Relaxed surfaces of ThTe4 (P4/nbm)

Miller indices refer to the conventional cell with roughly a = 7.0 Å, c = 7.0 Å. A slab's termination, or an adsorbate's site, needn't be the most stable one. Unless it was free, the lattice is the bulk crystal's, which may come from another functional.

A (001) slab (16 Te and 4 Th atoms), relaxed in r2SCAN+rVV10:
20
Lattice="6.8075 0 0 0 6.8075 0 0 0 27.0447" pbc="T T F"
Te 6.094 0.713 7.797
Te 4.117 2.69 7.797
Te 0.713 4.117 7.797
Te 2.69 6.094 7.797
Th 1.702 1.702 9.727
Th 5.106 5.106 9.727
Te 4.118 0.714 11.654
Te 6.093 2.689 11.654
Te 2.689 4.118 11.654
Te 0.714 6.093 11.654
Te 6.093 0.714 15.39
Te 4.118 2.689 15.39
Te 0.714 4.118 15.39
Te 2.689 6.093 15.39
Th 1.702 1.702 17.318
Th 5.106 5.106 17.318
Te 4.117 0.713 19.248
Te 6.094 2.69 19.248
Te 2.69 4.117 19.248
Te 0.713 6.094 19.248
